Relaxed structures: amorphous SiO2/HfO2 with an oxide layer of 75% Ba and 25% P

Each slab has the added oxide between SiO2 below and HfO2 above. Learned potentials melted, quenched and relaxed it. DFT then relaxed only its middle, for up to 12 steps.

A slab (Ba6Hf24O107P2Si24), relaxed in r2SCAN:
163
Lattice="10.5 0 0 0 10.5 0 0 0 30" pbc="T T F"
O 9.89 1.242 5.222
O 2.17 0.05 5.262
O 4.675 0.869 5.287
O 7.197 1.579 5.464
O 4.207 8.718 5.624
O 5.341 3.475 5.743
Si 0.76 0.581 5.915
Si 3.661 10.243 5.892
Si 5.706 1.906 6.007
O 4.379 6.017 6.001
O 2.787 3.875 6.104
Si 8.631 1.666 6.215
Si 4.265 4.461 6.456
Si 4.683 7.5 6.614
O 0.191 9.733 6.621
O 1.183 1.843 6.84
O 8.65 3.185 6.804
O 0.354 4.46 6.772
O 6.298 7.531 6.876
Si 1.56 3.396 7.051
O 8.454 5.859 7.179
Si 9.352 4.511 7.408
O 8.646 0.603 7.457
O 3.704 10.429 7.517
O 5.608 1.663 7.624
Si 7.62 7.162 7.763
O 8.622 8.437 7.76
Si 9.533 9.768 7.764
O 3.813 7.754 7.97
O 4.452 4.374 8.081
Si 4.726 0.668 8.547
O 2.054 3.38 8.597
O 5.84 9.912 8.822
O 9.582 4.357 9.004
O 10.322 10.11 9.105
O 6.957 7.209 9.224
Si 3.663 7.47 9.579
Si 6.282 8.643 9.706
Si 4.321 4.489 9.753
O 3.534 5.92 9.921
O 4.376 1.163 10.034
O 0.273 6.779 9.964
Si 1.742 3.125 10.171
O 2.381 8.236 10.157
Si 10.087 5.314 10.304
O 4.944 8.081 10.423
Si 0.09 0.272 10.536
O 1.09 1.592 10.479
O 5.727 4.414 10.457
O 3.253 3.494 10.618
O 7.472 9.082 10.717
O 0.72 4.208 10.879
Si 1.065 7.811 11.013
O 9.125 0.74 11.166
O 8.867 5.557 11.267
O 0.517 9.415 11.364
O 6.545 0.764 11.616
Si 4.914 0.999 11.579
Ba 7.65 3.358 11.602
Si 7.875 10.29 11.744
O 4.066 10.232 12.184
O 1.112 7.131 12.446
O 4.742 2.289 12.522
Ba 7.1 7.108 12.662
O 8.257 9.589 13.095
P 4.081 9.775 13.729
O 8.739 4.255 13.753
O 5.105 8.695 13.914
Si 4.04 2.235 14.039
O 2.532 2.66 14.03
Ba 1.095 4.745 13.981
Ba 0.139 8.988 14.021
O 2.714 9.372 14.228
O 4.45 0.645 14.415
O 8.421 6.714 14.846
O 4.958 3.149 15.02
Si 8.401 5.092 15.061
O 6.913 4.697 15.657
O 9.535 4.76 16.211
Si 5.802 3.708 16.288
O 2.33 5.69 16.283
O 6.273 9.883 16.382
O 10.108 9.893 16.421
Ba 3.745 8.114 16.758
O 4.218 0.945 17.008
O 6.475 2.302 16.972
Ba 8.111 8.228 17.02
Si 5.812 0.712 17.097
O 4.881 4.556 17.331
O 0.888 1.341 17.569
P 0.332 10.39 17.656
Hf 2.738 4.721 17.876
O 1.658 9.605 17.894
Hf 9.419 4.737 18.169
Hf 2.789 0.963 18.367
O 7.4 4.505 18.426
O 6.376 0.523 18.647
O 5.82 7.496 18.55
O 0.864 4.295 18.696
O 3.265 2.9 18.77
O 9.405 6.571 18.864
O 9.884 10.263 18.865
O 3.494 6.073 19.126
O 3.996 9.873 19.158
Hf 7.255 2.352 19.262
O 9.244 2.995 19.313
Hf 5.83 5.447 19.384
Hf 5.947 9.126 19.671
O 5.693 3.343 19.912
O 7.852 8.784 20.161
O 2.356 1.146 20.362
Hf 0.327 3.328 20.601
O 7.115 6.132 20.63
O 7.699 1.121 20.696
Hf 3.885 2.954 20.802
Hf 8.914 6.886 20.804
Hf 9.173 10.322 20.837
O 2.147 4.297 20.999
O 2.323 8.123 20.952
Hf 3.205 9.88 21.038
Hf 2.885 6.214 21.089
O 4.63 5.094 21.255
O 10.044 5.053 21.259
O 4.98 8.685 21.319
O 4.706 1.282 21.404
O 10.369 1.457 21.351
O 10.058 8.485 21.399
O 3.663 3.182 22.998
O 8.914 3.176 22.994
O 3.656 6.691 23.003
O 8.908 6.686 22.995
O 3.654 10.189 23
O 8.904 10.187 22.993
O 0.941 3.183 23.187
O 6.191 3.184 23.187
O 0.934 6.686 23.194
O 6.183 6.687 23.196
O 0.932 10.187 23.194
O 6.182 10.185 23.195
Hf 5.07 1.436 23.482
Hf 10.32 1.435 23.479
Hf 5.074 4.933 23.483
Hf 10.325 4.931 23.478
Hf 5.067 8.437 23.488
Hf 10.319 8.437 23.48
Hf 2.407 3.184 24.581
Hf 7.658 3.181 24.578
Hf 2.405 6.686 24.584
Hf 7.658 6.684 24.58
Hf 2.403 10.187 24.584
Hf 7.655 10.184 24.58
O 8.953 4.93 24.946
O 1.256 1.439 25.009
O 3.698 1.436 24.956
O 6.508 1.437 25.008
O 8.948 1.431 24.953
O 1.261 4.933 25.007
O 3.702 4.935 24.952
O 6.513 4.932 25.008
O 1.256 8.436 25.007
O 3.696 8.441 24.96
O 6.508 8.435 25.01
O 8.948 8.436 24.95

A slab (Ba6Hf24O107P2Si24), relaxed in r2SCAN:
163
Lattice="10.5 0 0 0 10.5 0 0 0 30" pbc="T T F"
O 2.688 8.373 5.233
O 8.114 7.74 5.33
O 5.634 8.903 5.272
O 8.917 5.226 5.565
O 0.233 7.231 5.554
O 9.83 2.774 5.777
O 2.514 5.866 5.902
Si 4.132 8.754 5.934
O 7.098 3.295 5.981
Si 9.237 6.753 5.992
O 1.936 1.716 6.053
Si 1.753 7.309 6.08
Si 7.04 8.724 6.076
O 4.581 2.198 6.242
O 4.945 4.82 6.223
Si 8.638 3.799 6.278
O 7.721 10.191 6.296
O 3.812 10.216 6.542
O 10.269 0.332 6.649
Si 0.407 1.832 6.604
Si 5.612 3.394 6.646
Si 3.354 1.25 6.754
Si 3.883 5.871 6.798
O 4.424 7.41 6.822
Si 8.854 0.055 7.408
O 9.16 6.843 7.615
O 6.888 8.104 7.598
O 1.863 7.658 7.699
O 8.757 3.938 7.905
O 0.353 2.418 8.143
O 3.043 1.366 8.322
O 8.46 1.379 8.258
O 5.71 3.415 8.25
O 3.432 5.638 8.353
Si 8.254 7.881 8.47
O 9.001 9.326 8.453
Si 9.342 2.672 8.736
Si 2.546 6.866 8.977
O 3.571 8.038 9.51
Si 3.304 1.205 9.905
Si 5.484 3.347 9.86
O 8.172 7.333 9.965
O 4.404 0 10.12
O 1.478 6.53 10.084
O 4.093 2.605 10.304
O 9.398 2.957 10.31
O 5.497 4.848 10.543
O 5.984 8.565 10.501
Si 4.422 8.938 10.52
O 6.655 2.515 10.589
O 2.102 0.875 10.888
Ba 0.621 9.073 10.917
Si 7.265 7.916 11.189
O 8.424 0.981 11.351
Si 8.113 2.686 11.382
O 7.916 4.439 11.553
Si 6.504 5.131 11.8
Ba 1.205 4.807 12.028
O 3.731 8.711 11.978
O 8.262 8.939 11.959
O 6.799 6.701 12.121
Si 7.815 10.464 12.454
O 6.28 0.063 12.78
O 1.486 7.452 12.788
O 8.207 2.737 13.101
Si 2.994 7.797 13.143
Ba 4.128 1.188 13.152
O 5.788 4.654 13.197
O 3.279 3.844 13.382
O 3.873 6.466 13.508
O 8.783 0.285 13.798
Si 4.301 4.921 13.93
Si 8.359 1.738 14.35
O 0.066 4.365 14.374
O 3.059 8.896 14.366
O 6.885 1.715 15.105
Ba 7.55 4.843 15.247
O 9.325 2.46 15.457
O 4.742 4.804 15.512
P 0.094 3.501 15.629
O 8.223 7.385 15.649
O 7.248 9.729 15.691
O 1.313 2.644 15.872
O 4.819 0.125 16.01
O 5.716 7.762 16.035
Hf 3.816 8.696 16.122
Si 6.368 0.565 16.164
P 7.164 8.279 16.246
O 3.176 6.806 16.51
O 10.18 4.387 16.821
Ba 0.47 6.904 16.834
O 2.353 9.261 17.339
Hf 4.504 5.554 17.41
O 6.839 1.116 17.601
O 6.515 5.438 17.716
O 7.34 8.477 17.749
Ba 2.292 1.651 18.037
O 3.926 4.008 18.604
O 4.204 7.103 18.918
O 4.059 10.373 19.008
O 9.124 0.018 19.122
O 9.117 6.861 19.084
O 8.427 3.495 19.273
Hf 2.762 8.735 19.261
Hf 7.631 1.536 19.369
Hf 7.598 5.427 19.403
O 1.255 7.419 19.384
Hf 8.014 8.753 19.579
O 0.6 2.012 20.034
O 5.894 2.103 20.176
O 1.547 9.982 20.191
O 6.78 10.208 20.23
O 6.809 7.301 20.267
Hf 4.474 3.597 20.53
O 0.769 4.965 20.458
O 5.99 4.951 20.485
Hf 10.363 0.226 20.712
Hf 4.89 0.274 20.684
Hf 9.996 3.511 20.695
Hf 10.427 6.728 20.664
Hf 4.937 6.813 20.76
O 3.959 8.713 21.113
O 9.348 8.736 21.133
O 8.813 1.716 21.223
O 3.592 1.828 21.182
O 3.61 5.314 21.244
O 8.823 5.308 21.204
O 4.891 0.014 22.845
O 10.14 0.016 22.844
O 4.886 3.524 22.842
O 10.137 3.517 22.845
O 4.892 7.016 22.842
O 10.141 7.019 22.842
O 2.364 0.018 23.04
O 7.614 0.017 23.036
O 2.361 3.517 23.04
O 7.611 3.518 23.039
O 2.367 7.02 23.034
O 7.616 7.019 23.041
Hf 3.477 1.768 23.329
Hf 8.728 1.768 23.328
Hf 3.479 5.269 23.326
Hf 8.728 5.268 23.328
Hf 3.483 8.769 23.328
Hf 8.732 8.768 23.329
Hf 0.895 0.015 24.428
Hf 6.148 0.016 24.426
Hf 0.891 3.517 24.428
Hf 6.14 3.518 24.426
Hf 0.898 7.018 24.424
Hf 6.145 7.018 24.428
O 4.851 1.773 24.797
O 10.1 1.769 24.801
O 2.041 5.268 24.849
O 4.848 5.271 24.803
O 10.101 5.271 24.799
O 4.856 8.767 24.802
O 10.107 8.769 24.802
O 2.041 1.767 24.855
O 7.291 1.766 24.851
O 7.29 5.267 24.852
O 2.047 8.766 24.851
O 7.297 8.769 24.854

A slab (Ba6Hf24O107P2Si24), relaxed in r2SCAN:
163
Lattice="10.5 0 0 0 10.5 0 0 0 30" pbc="T T F"
O 8.064 9.692 5.257
O 6.904 7.275 5.498
O 8.141 2.042 5.698
O 1.685 6.778 5.768
O 9.667 7.594 5.772
O 1.143 9.414 5.762
O 4.306 6.373 5.894
Si 8.178 8.204 5.962
O 1.596 1.596 6.076
O 2.412 4.269 6.136
Si 8.206 0.493 6.252
Si 0.683 7.931 6.296
Si 2.838 5.842 6.421
O 10.346 3.455 6.45
Si 0.858 0.258 6.644
Si 5.647 7.048 6.55
Si 1.409 3.101 6.709
O 9.749 0.4 6.766
Si 8.802 3.103 6.775
O 8.108 4.556 6.95
O 6.993 0.261 7.346
O 5.395 8.51 7.28
O 7.948 8.412 7.583
O 6.148 6.028 7.699
O 0.767 7.976 7.926
O 2.857 6.079 8.015
Si 6.639 9.309 8.015
O 8.52 2.298 8.171
O 1.36 10.481 8.166
O 1.627 2.932 8.296
Si 7.375 5.182 8.267
O 8.623 5.884 9.032
Si 0.899 9.18 9.017
O 6.852 3.969 9.201
Si 7.344 2.457 9.387
Si 2.711 6.624 9.55
O 5.838 1.774 9.587
O 6.458 9.362 9.597
O 3.745 3.457 9.71
Si 2.126 3.719 9.654
O 2.11 8.197 9.849
O 10.143 9.46 9.947
O 1.844 5.318 10.043
O 4.159 6.639 10.34
Si 4.654 2.383 10.581
Si 8.495 5.972 10.641
O 8.066 2.302 10.835
O 1.292 2.907 10.765
O 6.881 6.169 10.763
O 9.365 7.196 11.162
O 3.427 1.507 11.272
Si 5.452 6.633 11.345
Si 9.551 8.79 11.327
Si 6.501 9.521 11.25
O 9.047 4.667 11.431
O 8.096 9.412 11.644
O 5.291 3.186 11.821
O 5.678 8.162 11.817
O 5.669 0.183 11.865
Si 2.177 2.379 12.031
Si 8.458 3.278 12.073
Ba 3.295 9.613 12.34
O 0.256 8.977 12.369
O 5.217 5.68 12.634
O 1.303 1.161 12.691
O 9.513 2.505 13.011
O 2.583 3.54 12.988
Si 5.67 4.158 13.029
O 7.299 3.86 13.094
Si 0.09 1.489 13.783
Si 0.292 9.081 14.044
O 9.986 0.04 14.204
Ba 0.759 4.759 14.446
O 1.843 9.282 14.473
O 5.241 3.977 14.575
O 10.133 7.763 14.639
O 0.658 2.336 14.98
O 3.047 4.889 15.601
P 4.349 4.185 15.944
O 7.764 0.028 16.229
Ba 8.111 7.582 16.263
Ba 2.333 0.817 16.441
O 4.289 2.758 16.492
Ba 2.307 7.408 16.471
Ba 7.584 3.366 16.584
O 5.232 5.138 16.796
O 9.534 5.447 16.852
O 3.995 9.147 16.964
O 9.964 9.495 17.012
P 8.951 0.176 17.111
O 9.605 1.578 17.089
O 8.598 0.055 18.657
O 3.424 0.595 18.723
O 3.527 7.071 18.69
O 0.832 7.324 18.741
O 6.065 7.358 18.74
O 8.798 7.397 18.727
O 0.806 3.748 18.811
O 6.153 3.668 18.831
O 8.796 3.693 18.766
Hf 9.932 5.51 18.834
Hf 4.673 9.067 18.77
O 5.928 0.329 18.863
O 3.602 3.829 18.879
O 0.728 0.316 18.951
Hf 4.792 5.52 19.11
Hf 10.085 2.117 19.189
Hf 10.071 8.971 19.226
Hf 4.713 2.097 19.257
Hf 2.194 7.228 20.324
Hf 7.388 7.332 20.312
O 3.275 9.055 20.279
Hf 7.279 0.213 20.38
Hf 2.197 0.33 20.366
Hf 7.462 3.762 20.367
Hf 2.172 3.863 20.37
O 8.532 5.549 20.383
O 8.556 1.925 20.506
O 8.588 9.06 20.623
O 3.327 2.083 20.724
O 6.047 5.535 20.745
O 0.805 5.559 20.718
O 3.373 5.558 20.654
O 6.035 2.027 20.842
O 0.806 2.089 20.823
O 0.824 8.988 20.821
O 6.047 9.028 20.8
O 1.94 0.285 22.473
O 7.189 0.291 22.481
O 1.94 3.792 22.474
O 7.196 3.788 22.482
O 1.944 7.287 22.474
O 7.195 7.282 22.479
O 4.664 0.29 22.676
O 9.91 0.288 22.665
O 4.665 3.788 22.667
O 9.916 3.792 22.678
O 4.668 7.288 22.675
O 9.917 7.291 22.671
Hf 0.526 2.038 22.954
Hf 5.78 2.04 22.965
Hf 0.531 5.542 22.959
Hf 5.782 5.537 22.962
Hf 0.53 9.041 22.956
Hf 5.778 9.039 22.962
Hf 3.189 0.287 24.06
Hf 8.444 0.287 24.062
Hf 3.192 3.787 24.058
Hf 8.444 3.789 24.069
Hf 3.192 7.287 24.061
Hf 8.445 7.288 24.064
O 1.893 2.038 24.426
O 7.146 2.042 24.441
O 1.895 5.543 24.436
O 7.147 5.538 24.44
O 1.897 9.04 24.431
O 7.149 9.037 24.432
O 4.335 2.042 24.486
O 9.588 2.034 24.482
O 4.337 5.534 24.481
O 9.59 5.543 24.487
O 4.338 9.037 24.486
O 9.591 9.04 24.483

A slab (Ba6Hf24O107P2Si24), relaxed in r2SCAN:
163
Lattice="10.5 0 0 0 10.5 0 0 0 30" pbc="T T F"
O 3.106 8.949 5.223
O 0.48 10.253 5.252
O 5.95 8.423 5.374
O 4.925 0.256 5.703
O 8.492 9.428 5.81
Si 4.584 9.181 5.9
Si 1.683 9.349 5.946
O 8.967 1.576 5.952
O 7.892 6.78 6.049
Si 9.61 0.079 6.13
Si 7.364 8.308 6.218
O 0.907 7.991 6.339
O 6.48 2.259 6.466
O 8.209 4.13 6.642
O 10.202 5.732 6.761
Si 5.309 1.259 6.907
Si 8.014 2.541 6.874
Si 8.597 5.654 6.993
O 3.987 2.076 7.276
O 2.145 10.183 7.258
Si 0.682 6.831 7.417
O 4.511 8.769 7.495
O 10.131 0.107 7.687
O 2.105 6.207 7.789
O 7.072 8.589 7.801
O 5.833 0.377 8.17
O 1.533 2.036 8.236
Si 1.116 0.447 8.251
O 8.243 2.182 8.446
Si 5.747 9.278 8.44
Si 3.064 2.583 8.474
O 3.358 4.165 8.541
O 8.265 6.064 8.543
O 0.012 7.313 8.822
Si 2.675 5.5 9.109
Si 9.403 6.43 9.616
O 1.318 10.288 9.697
O 3.553 1.993 9.899
O 9.945 4.945 9.928
O 5.452 8.886 9.943
O 3.385 6.668 10.016
Si 8.066 1.935 10.064
O 1.786 4.748 10.228
O 8.028 0.367 10.601
O 9.385 2.57 10.809
O 6.776 2.657 10.755
O 8.934 7.113 10.995
O 6.428 6.71 11.162
Si 1.625 10.013 11.244
Si 9.588 4.103 11.253
Si 5.758 8.153 11.334
Si 3.465 1.831 11.49
Si 2.981 7.216 11.507
O 1.86 8.403 11.496
O 2.954 0.302 11.755
Si 1.855 4.5 11.801
O 8.249 4.753 11.846
Si 7.806 6.321 11.982
O 0.494 0.259 12.076
O 2.64 3.113 12.141
O 4.328 7.916 12.122
O 6.559 9.268 12.21
Si 7.715 10.446 12.167
O 4.846 1.743 12.25
O 0.331 4.298 12.319
Si 6.286 2.529 12.356
O 2.488 5.911 12.394
O 7.168 1.254 12.947
O 8.925 9.921 13.087
O 6.151 3.738 13.325
O 7.772 6.8 13.449
Si 10.296 0.222 13.544
O 10.188 1.51 14.434
O 0.651 9.572 14.379
Ba 4.715 9.579 14.355
Ba 9.965 7.164 14.513
O 2.613 8.288 15.204
Ba 1.57 3.206 15.625
O 5.845 7.598 15.569
P 1.664 9.407 15.644
Ba 5.945 4.744 15.673
O 8.038 8.913 15.693
O 2.469 0.198 15.795
O 10.462 5.17 15.84
O 8.013 6.458 16.299
P 7.203 7.786 16.272
O 0.728 9.024 16.793
Ba 9.285 0.549 16.915
O 3.854 3.671 17.027
O 7.689 3.877 17.41
Hf 9.335 5.045 17.418
O 0.125 3.224 17.649
O 6.842 8.078 17.734
Ba 3.825 8.914 18.226
O 9.751 6.706 18.745
Hf 3.908 3.769 18.928
O 8.547 1.715 18.974
O 5.655 4.918 19.064
O 1.629 10.106 19.068
O 5.881 10.272 19.102
O 2.082 4.817 19.152
O 9.02 9.547 19.27
Hf 7.315 3.309 19.448
Hf 0.653 3.368 19.539
O 9.198 4.321 19.478
O 2.189 7.528 19.46
Hf 0.374 8.51 19.48
O 5.342 2.428 19.559
Hf 7.067 8.712 19.605
O 2.512 2.326 19.665
O 5.244 7.744 20.022
Hf 1.945 0.648 20.693
Hf 8.984 0.703 20.674
Hf 5.661 0.834 20.75
Hf 9.204 5.949 20.715
O 7.595 7.125 20.722
O 0.192 1.856 20.758
Hf 5.734 6.005 20.752
Hf 2.018 6.06 20.755
O 7.376 1.977 21.089
O 3.861 5.072 21.136
O 0.254 7.236 21.074
O 3.822 10.419 21.14
O 0.474 4.688 21.218
O 7.338 4.664 21.175
O 0.305 9.863 21.214
O 7.283 9.944 21.261
O 2.092 0.668 22.878
O 5.593 0.668 22.882
O 9.093 0.669 22.882
O 2.094 5.92 22.888
O 5.593 5.916 22.885
O 9.097 5.92 22.884
O 2.097 3.392 23.077
O 5.595 3.389 23.079
O 9.096 3.393 23.082
O 2.096 8.641 23.08
O 5.597 8.639 23.076
O 9.095 8.641 23.078
Hf 0.346 4.508 23.369
Hf 3.846 4.506 23.367
Hf 7.346 4.505 23.367
Hf 0.345 9.755 23.363
Hf 3.847 9.754 23.362
Hf 7.347 9.755 23.365
Hf 2.096 1.917 24.464
Hf 5.595 1.917 24.468
Hf 9.096 1.917 24.468
Hf 2.095 7.17 24.472
Hf 5.595 7.168 24.469
Hf 9.095 7.169 24.469
O 0.345 0.622 24.835
O 3.845 0.622 24.833
O 7.346 0.621 24.839
O 0.344 5.874 24.843
O 3.847 5.872 24.841
O 7.346 5.873 24.838
O 0.348 3.063 24.892
O 3.845 3.063 24.892
O 7.344 3.063 24.894
O 0.345 8.316 24.892
O 3.847 8.315 24.893
O 7.344 8.314 24.893

A slab (Ba6Hf24O107P2Si24), relaxed in r2SCAN:
163
Lattice="10.5 0 0 0 10.5 0 0 0 30" pbc="T T F"
O 5.563 3.87 5.283
O 8.309 4.967 5.297
O 2.836 3.386 5.517
O 0.028 6.51 5.556
O 0.514 9.245 5.672
O 0.252 3.848 5.78
O 1.137 1.319 5.975
Si 7.028 4.199 5.985
Si 9.777 5.136 6.019
O 6.629 0.207 6.177
O 9.182 0.542 6.196
O 7.637 2.713 6.193
Si 4.324 3.213 6.159
O 4.456 1.588 6.288
Si 1.472 2.885 6.253
O 4.326 9.26 6.336
Si 0.607 7.782 6.386
Si 0.201 0.11 6.508
Si 5.103 0.162 6.729
Si 7.81 1.194 6.693
O 2.194 7.564 6.705
O 6.644 5.121 7.28
Si 3.623 8.075 7.275
O 4.559 6.758 7.489
O 4.365 4.037 7.581
O 9.522 5.233 7.606
O 10.154 7.907 7.71
O 1.792 2.909 7.845
Si 5.218 5.362 8.048
O 0.399 10.289 8.129
O 5.194 0.178 8.337
O 7.838 1.337 8.294
O 3.38 8.829 8.701
O 9.447 3.067 8.946
Si 10.381 8.952 8.942
Si 9.746 4.621 9.062
Si 3.959 10.191 9.338
O 2.638 0.622 9.391
Si 1.768 3.407 9.383
O 0.818 4.724 9.462
Si 8.644 1.826 9.636
O 5.532 5.485 9.591
O 8.927 8.835 9.643
Si 1.001 0.583 9.809
O 9.843 0.77 10.054
O 3.16 3.847 10.055
O 8.863 5.345 10.17
O 0.918 9.368 10.165
O 1.182 2.2 10.337
O 4.496 9.896 10.845
O 7.81 2.21 10.91
O 6.765 8.608 10.992
Si 5.472 5.861 11.148
Si 8.363 8.651 11.142
O 4.645 7.247 11.308
Si 5.276 8.713 11.625
Si 3.213 4.132 11.669
Si 8.55 5.78 11.701
O 6.932 5.844 11.8
O 9.084 7.33 11.765
O 4.73 4.662 11.92
O 2.006 5.003 12.211
O 8.608 9.786 12.302
O 3.213 2.681 12.434
Ba 0.426 3.12 12.935
O 9.136 4.889 12.873
Ba 6.83 2.801 13.1
O 5.23 8.928 13.24
Ba 1.198 7.043 13.845
O 7.534 8.136 13.945
P 8.469 9.419 13.852
Si 3.592 2.566 14.041
O 5.245 6.483 14.101
O 4.837 1.623 14.219
Si 5.918 7.934 14.39
O 9.829 9.031 14.35
O 7.865 0.125 14.537
O 3.898 4.146 14.553
O 2.164 2.345 14.768
Si 5.072 5.189 15.147
O 6.492 4.494 15.228
O 0.951 5.036 15.271
O 5.861 8.234 15.942
O 1.17 8.455 16.187
Hf 2.207 3.868 16.262
Ba 8.845 5.049 16.301
Ba 5.584 0.53 16.416
O 4.23 5.765 16.428
Ba 9.99 0.289 16.546
O 3.59 8.975 16.759
O 3.799 2.719 16.985
O 0.696 2.763 16.959
O 7.79 2.051 17.093
P 2.175 8.628 17.286
Hf 4.654 7.338 17.702
O 2.493 7.361 18.13
O 6.377 6.319 18.208
O 1.751 9.813 18.206
O 9.155 6.617 18.37
O 8.868 9.42 18.408
O 2.261 4.351 18.468
O 5.859 8.907 18.575
O 9.345 4.053 18.669
O 5.895 3.609 18.819
Hf 7.773 2.674 18.908
Hf 3.977 2.844 18.902
Hf 0.614 2.976 18.942
Hf 7.672 7.795 18.896
O 4.62 0.978 19.134
O 9.782 1.514 19.195
O 2.177 1.823 19.644
O 4.253 6.475 19.651
O 7.342 1.045 19.983
Hf 5.949 5.271 20.068
Hf 9.446 5.557 20.125
Hf 2.363 5.664 20.108
Hf 5.773 10.206 20.118
Hf 2.31 10.4 20.097
Hf 9.165 10.372 20.105
O 0.673 6.601 20.264
O 7.601 6.551 20.473
O 7.638 4.033 20.637
O 0.611 4.106 20.629
O 4.019 4.114 20.603
O 7.558 9.121 20.632
O 3.949 9.363 20.633
O 0.539 9.645 20.614
O 2.3 0.019 22.257
O 5.805 0.017 22.256
O 9.303 0.021 22.257
O 2.309 5.269 22.27
O 5.808 5.269 22.27
O 9.31 5.274 22.276
O 2.304 2.743 22.462
O 5.807 2.742 22.459
O 9.306 2.746 22.465
O 2.308 7.99 22.454
O 5.806 7.988 22.455
O 9.307 7.992 22.463
Hf 0.558 9.108 22.739
Hf 4.057 9.106 22.737
Hf 7.556 9.105 22.741
Hf 0.557 3.86 22.758
Hf 4.056 3.858 22.75
Hf 7.556 3.86 22.756
Hf 2.303 1.268 23.845
Hf 5.804 1.268 23.844
Hf 9.303 1.268 23.846
Hf 2.31 6.523 23.852
Hf 5.807 6.521 23.853
Hf 9.309 6.525 23.859
O 0.565 5.227 24.234
O 4.06 5.226 24.225
O 7.557 5.226 24.231
O 0.552 10.473 24.214
O 4.055 10.475 24.208
O 7.553 10.473 24.213
O 0.554 2.414 24.279
O 4.054 2.415 24.274
O 7.553 2.415 24.278
O 0.561 7.671 24.272
O 4.058 7.671 24.273
O 7.555 7.669 24.274

A slab (Ba6Hf24O107P2Si24), relaxed in r2SCAN:
163
Lattice="10.5 0 0 0 10.5 0 0 0 30" pbc="T T F"
O 8.124 0.929 5.275
O 7.974 6.078 5.419
O 0.269 1.223 5.547
O 9.106 3.44 5.476
O 7.489 8.835 5.492
O 5.513 0.102 5.588
Si 9.298 1.867 5.913
Si 7.098 10.354 5.937
O 2.879 0.58 6.087
O 4.642 2.486 6.18
Si 8.251 4.642 6.197
O 5.643 7.14 6.212
Si 7.268 7.373 6.173
O 6.774 4.021 6.397
O 4.247 4.987 6.434
O 1.047 9.253 6.352
Si 1.318 0.357 6.468
Si 4.408 0.924 6.472
O 2.831 7.26 6.531
Si 5.257 3.793 6.866
Si 4.265 6.544 6.854
Si 1.547 7.996 7.258
O 7.22 0.104 7.549
O 9.171 1.807 7.533
O 0.276 7.023 7.54
O 9.016 5.047 7.587
O 8.074 7.434 7.606
O 1.049 0.831 8.004
O 4.71 0.629 8.062
Si 9.333 6.546 8.161
O 5.75 8.758 8.365
O 5.366 3.629 8.479
O 4.401 6.579 8.476
Si 6.03 10.327 8.602
Si 10.263 1.562 8.686
O 2.059 8.61 8.665
O 2.837 3.448 9.039
O 0.17 3.058 9.145
Si 5.191 7.648 9.366
Si 4.337 3.545 9.747
O 9.446 6.576 9.778
O 9.725 0.648 9.927
Si 1.53 3.286 9.966
O 6.446 0.039 10.139
O 6.424 7.066 10.204
Si 2.565 8.481 10.17
O 4.166 8.406 10.365
O 4.559 2.137 10.567
O 1.984 7.073 10.642
O 1.697 1.937 10.813
O 4.392 4.732 10.847
O 1.262 4.512 10.967
O 2.085 9.772 10.971
O 9.753 8.775 11.174
Si 9.524 7.176 11.287
Si 9.645 10.384 11.364
Si 1.847 0.653 11.749
Si 1.645 5.909 11.68
Si 6.662 10.329 11.731
Si 6.588 7.191 11.809
O 8.215 0.209 12.057
O 8.155 6.818 12.098
Si 4.467 1.865 12.175
O 0.163 6.427 12.2
O 6.405 8.785 12.23
O 0.334 0.432 12.359
O 5.726 0.87 12.547
O 5.584 6.176 12.506
O 3.14 1.004 12.646
Si 4.382 4.97 12.602
O 2.845 5.647 12.707
O 4.451 3.302 12.873
Ba 9.435 4.119 13.584
O 6.783 3.818 14.385
O 4.559 5.132 14.399
P 5.896 4.802 15.118
O 0.433 5.118 15.218
O 6.682 6.118 15.41
O 9.568 2.683 15.584
Ba 6.509 8.73 15.879
O 2.852 0.154 16.305
Ba 7.085 1.881 16.465
O 5.565 4.326 16.558
Ba 2.686 6.009 16.623
O 8.828 9.447 16.71
Ba 0.421 0.678 16.756
Hf 10.195 4.206 16.776
O 3.968 8.46 16.864
O 9.173 6.152 17.076
O 5.211 0.089 17.25
P 3.806 9.95 17.238
O 1.394 3.353 17.353
O 8.259 3.793 17.547
Hf 7.257 5.613 17.462
O 0.956 7.643 17.872
O 7.155 7.521 17.972
Hf 9.405 8.024 17.986
O 3.164 10.043 18.735
O 10.05 2.002 19.03
O 10.303 4.58 19.096
O 3.202 4.702 19.064
O 10.46 9.681 19.121
O 3.417 2.212 19.179
O 6.698 2.17 19.162
O 6.568 4.838 19.177
Hf 1.564 3.263 19.359
Hf 1.822 8.529 19.48
Hf 8.477 3.339 19.594
Hf 4.996 3.479 19.66
O 3.615 7.479 19.719
O 9.086 7.234 19.859
Ba 6.468 7.368 20.531
Hf 10.17 0.591 20.573
Hf 3.352 0.761 20.64
O 1.462 1.734 20.698
Hf 3.069 5.889 20.709
Hf 10.179 5.859 20.688
Hf 6.737 0.805 20.802
O 1.318 7.067 20.755
O 8.494 1.895 21.004
O 5.015 2.04 21.093
O 1.473 4.532 21.108
O 1.683 9.825 21.105
O 8.286 9.908 21.07
O 5.086 9.969 21.062
O 8.599 4.629 21.151
O 4.786 4.789 21.163
O 3.222 0.619 22.805
O 6.722 0.62 22.807
O 10.222 0.612 22.808
O 3.223 5.871 22.809
O 6.722 5.872 22.812
O 10.226 5.862 22.812
O 3.223 3.345 23.005
O 6.726 3.346 23
O 10.225 3.337 23.002
O 3.224 8.593 23.007
O 6.722 8.593 23.005
O 10.223 8.586 22.993
Hf 1.473 4.458 23.295
Hf 4.974 4.462 23.29
Hf 8.477 4.46 23.294
Hf 1.472 9.707 23.286
Hf 4.972 9.71 23.292
Hf 8.474 9.709 23.288
Hf 3.222 1.872 24.391
Hf 6.723 1.876 24.389
Hf 10.223 1.869 24.393
Hf 3.222 7.122 24.396
Hf 6.722 7.125 24.396
Hf 10.223 7.124 24.391
O 1.472 0.577 24.758
O 4.97 0.582 24.762
O 8.472 0.579 24.76
O 1.471 3.018 24.823
O 4.976 3.022 24.815
O 8.473 3.021 24.82
O 1.476 5.829 24.766
O 4.971 5.831 24.764
O 8.473 5.831 24.765
O 1.468 8.271 24.817
O 4.973 8.273 24.824
O 8.477 8.273 24.816
